Relaxed structures: P21/c Ca3WO6(001) on Fd-3m Ge(100)

1 cell of Ca3WO6(001) on 2 of Ge(100), with [010] along [001]; the film is strained by +2.5% and −2.6% in the plane and +0.3% along its normal. The learned potential PET-MAD placed the film on the substrate, for up to three pairs of terminations. DFT then relaxed up to 6 Å on each side of the interface, with the rest of the substrate held and the rest of the film rigid, and the same atoms of each slab alone.

The interface (15 Ca, 32 Ge, 4 H, 30 O and 5 W atoms), relaxed in r2SCAN+rVV10:
86
Lattice="4.0008 4.0008 0 -4.0008 4.0008 0 0 0 56" pbc="T T F"
H -1.188 2.007 6.587
H 1.194 2.016 6.582
H -1.188 6.008 6.587
H 1.194 6.016 6.582
Ge 0.005 2.009 7.526
Ge 0.005 6.01 7.526
Ge 0.003 0.008 8.903
Ge 0.003 4.009 8.903
Ge -1.997 4.005 10.313
Ge 2.004 4.005 10.313
Ge -2 2.005 11.734
Ge 2.001 2.005 11.734
Ge 0 2 13.15
Ge 0 6.001 13.15
Ge 0 0 14.565
Ge 0 4.001 14.565
Ge -2 4.001 15.979
Ge 2 4.001 15.979
Ge -2 2 17.394
Ge 2 2 17.394
Ge 0 2 18.808
Ge 0 6.001 18.808
Ge 0 0 20.223
Ge 0 4.001 20.223
Ge -2 4.001 21.637
Ge 2 4.001 21.637
Ge -2 2 23.052
Ge 2 2 23.052
Ge -0.006 1.998 24.41
Ge 0.01 5.999 24.523
Ge 0.012 0.078 25.884
Ge 0.018 3.917 25.881
Ge -1.985 3.98 27.309
Ge 2.013 4.016 27.321
Ge -1.095 5.99 28.573
Ge 1.423 6.001 28.642
O -1.458 5.967 30.394
Ca 1.551 3.965 30.814
Ca -2.471 3.955 30.862
O -0.431 1.018 30.977
O -0.31 3.54 32.071
O 1.459 6.136 32.29
W -0.703 1.737 32.678
Ca -0.701 5.746 32.671
O 1.132 1.361 33.131
O 2.798 3.939 33.23
O -0.939 2.4 34.494
Ca -2.948 3.567 34.659
Ca 1.145 3.462 34.752
O -0.042 5.478 34.871
O -2.472 5.266 36.136
O 2.905 3.554 36.252
Ca -0.68 1.73 36.676
W -0.681 5.73 36.676
O -0.27 3.908 37.1
O 1.11 6.195 37.214
O -1.335 5.985 38.473
Ca 1.486 3.996 38.639
Ca -2.4 3.88 38.706
O -0.407 1.055 38.874
O -0.224 3.505 40.119
O 1.51 6.101 40.238
W -0.662 1.712 40.67
Ca -0.663 5.715 40.67
O 1.165 1.327 41.102
O 2.897 3.922 41.221
O -0.919 2.368 42.467
Ca -2.925 3.545 42.632
Ca 1.186 3.432 42.701
O 0.007 5.443 42.866
O -2.437 5.23 44.125
O 2.941 3.518 44.241
Ca -0.67 1.687 44.602
W -0.649 5.718 44.682
O -0.292 3.858 45.145
O 1.148 6.143 45.169
O -1.243 5.994 46.489
O -0.36 0.872 46.726
Ca -2.256 3.826 46.727
Ca 1.382 3.937 46.705
O 1.553 5.933 48.065
O -0.389 3.49 48.244
W -0.54 1.575 48.396
O 1.228 1.448 48.815
Ca -0.576 5.872 48.796
O 2.978 4.134 49.37

The strained slab of P21/c Ca3WO6(001) alone (15 Ca, 30 O and 5 W atoms), relaxed in r2SCAN+rVV10:
50
Lattice="4.0008 4.0008 0 -4.0008 4.0008 0 0 0 32" pbc="T T F"
O -1.331 5.917 6.595
O -0.568 1.233 6.905
Ca 1.653 3.771 6.923
Ca -2.57 4.168 6.957
O -0.158 3.562 8.277
O 1.463 6.34 8.393
W -0.745 1.805 8.722
Ca -0.665 5.738 8.719
O 1.092 1.3 9.102
O 2.744 3.975 9.158
O -0.949 2.367 10.555
Ca -2.946 3.574 10.69
Ca 1.139 3.479 10.755
O -0.032 5.485 10.926
O -2.477 5.272 12.179
O 2.901 3.56 12.295
Ca -0.684 1.736 12.719
W -0.686 5.737 12.718
O -0.274 3.914 13.143
O 1.105 6.201 13.257
O -1.34 5.991 14.515
Ca -2.405 3.886 14.748
Ca 1.482 4.003 14.682
O -0.412 1.062 14.917
O -0.229 3.512 16.162
O 1.506 6.107 16.28
W -0.667 1.719 16.713
Ca -0.668 5.721 16.712
O 1.16 1.333 17.144
O 2.892 3.929 17.264
O -0.924 2.374 18.509
Ca 1.182 3.438 18.744
Ca -2.93 3.551 18.675
O 0.003 5.449 18.908
O -2.441 5.237 20.167
O 2.936 3.525 20.283
Ca -0.674 1.694 20.645
W -0.654 5.725 20.724
O -0.297 3.865 21.188
O 1.144 6.149 21.211
O -1.247 6 22.531
Ca 1.377 3.943 22.748
O -0.364 0.878 22.769
Ca -2.261 3.833 22.769
O 1.548 5.939 24.108
O -0.394 3.496 24.287
W -0.545 1.582 24.438
Ca -0.58 5.879 24.839
O 1.223 1.455 24.858
O 2.974 4.14 25.412

The interface (15 Ca, 32 Ge, 4 H, 30 O and 5 W atoms), relaxed in r2SCAN+rVV10:
86
Lattice="4.0008 4.0008 0 -4.0008 4.0008 0 0 0 56" pbc="T T F"
H -1.188 2.007 6.732
H 1.194 2.016 6.727
H -1.188 6.008 6.732
H 1.194 6.016 6.727
Ge 0.005 2.009 7.671
Ge 0.005 6.01 7.671
Ge 0.003 0.008 9.049
Ge 0.003 4.009 9.049
Ge -1.997 4.005 10.458
Ge 2.004 4.005 10.458
Ge -2 2.005 11.879
Ge 2.001 2.005 11.879
Ge 0 2 13.295
Ge 0 6.001 13.295
Ge 0 0 14.71
Ge 0 4.001 14.71
Ge -2 4.001 16.124
Ge 2 4.001 16.124
Ge -2 2 17.539
Ge 2 2 17.539
Ge 0 2 18.953
Ge 0 6.001 18.953
Ge 0 0 20.368
Ge 0 4.001 20.368
Ge -2 4.001 21.782
Ge 2 4.001 21.782
Ge -2 2 23.197
Ge 2 2 23.197
Ge -0.002 6.001 24.552
Ge 0.001 2.005 24.667
Ge -0.01 4.087 26.031
Ge 0.005 7.921 26.019
Ge 1.997 3.953 27.449
Ge -2.013 4.011 27.491
Ge -1.125 1.964 28.61
Ge 1.375 2.001 28.791
O -1.308 1.998 30.465
O 0.129 4.227 30.932
Ca 0.486 6.482 30.975
W 0.484 2.506 31.365
O -3.363 4.607 31.739
O 2.252 2.715 31.81
O -0.386 2.662 33.024
Ca -1.439 4.695 33.116
Ca 2.706 4.533 33.207
O 0.693 5.795 33.313
O -3.137 4.197 34.635
O 2.58 2.766 34.703
W 0.422 6.391 35.123
Ca 0.408 2.384 35.184
O -1.764 1.984 35.576
O -0.036 4.599 35.682
O 0.148 7.045 36.927
Ca 2.143 4.222 37.093
Ca -1.747 4.108 37.162
O 1.075 2.119 37.327
O -1.369 1.906 38.585
O 0.007 4.195 38.701
W 0.422 2.371 39.125
Ca 0.423 6.372 39.125
O -3.167 4.549 39.549
O 2.213 2.836 39.663
O -0.232 2.625 40.921
Ca -1.412 4.638 41.088
Ca 2.704 4.521 41.154
O 0.696 5.697 41.323
O -3.122 4.147 42.568
O 2.613 2.741 42.687
Ca 0.44 2.356 43.118
W 0.441 6.354 43.119
O -1.733 1.968 43.55
O -0.001 4.564 43.67
O 0.181 7.018 44.902
Ca -1.718 4.096 45.147
Ca 2.177 4.188 45.092
O 1.074 2.093 45.282
O -1.322 1.781 46.687
O 0.001 4.13 46.739
W 0.513 2.291 47.115
Ca 0.44 6.375 47.115
O -2.953 4.5 47.435
O 2.266 2.887 47.556
O -0.051 2.462 48.937
Ca -1.128 4.456 48.879
Ca 2.469 4.693 48.914
O 0.615 5.716 49.25

The strained slab of P21/c Ca3WO6(001) alone (15 Ca, 30 O and 5 W atoms), relaxed in r2SCAN+rVV10:
50
Lattice="4.0008 4.0008 0 -4.0008 4.0008 0 0 0 32" pbc="T T F"
O -1.157 2.013 6.601
O 0.17 4.263 7.163
Ca 0.575 6.462 7.167
W 0.29 2.492 7.572
O 2.207 2.638 7.73
O -3.356 4.587 7.901
O -0.405 2.673 9.243
Ca -1.459 4.775 9.246
Ca 2.657 4.414 9.258
O 0.716 5.796 9.482
O 2.562 2.742 10.819
O -3.163 4.194 10.787
W 0.423 6.395 11.289
Ca 0.388 2.369 11.367
O -1.783 2.009 11.778
O -0.054 4.607 11.849
O 0.131 7.053 13.095
Ca -1.764 4.117 13.329
Ca 2.126 4.23 13.26
O 1.058 2.127 13.494
O -1.387 1.914 14.752
O -0.01 4.203 14.868
W 0.404 2.379 15.292
Ca 0.406 6.38 15.292
O -3.184 4.557 15.716
O 2.196 2.844 15.83
O -0.249 2.633 17.089
Ca 2.686 4.529 17.322
Ca -1.429 4.646 17.255
O 0.679 5.706 17.491
O -3.139 4.155 18.735
O 2.596 2.75 18.854
Ca 0.422 2.364 19.286
W 0.423 6.363 19.287
O -1.75 1.976 19.718
O -0.018 4.572 19.837
O 0.164 7.026 21.07
Ca -1.735 4.104 21.314
Ca 2.16 4.196 21.259
O 1.056 2.101 21.449
O -1.339 1.789 22.854
O -0.016 4.138 22.906
W 0.496 2.299 23.283
Ca 0.423 6.383 23.282
O -2.97 4.508 23.602
O 2.249 2.896 23.723
Ca -1.145 4.464 25.046
O -0.068 2.47 25.104
Ca 2.452 4.701 25.081
O 0.598 5.724 25.417
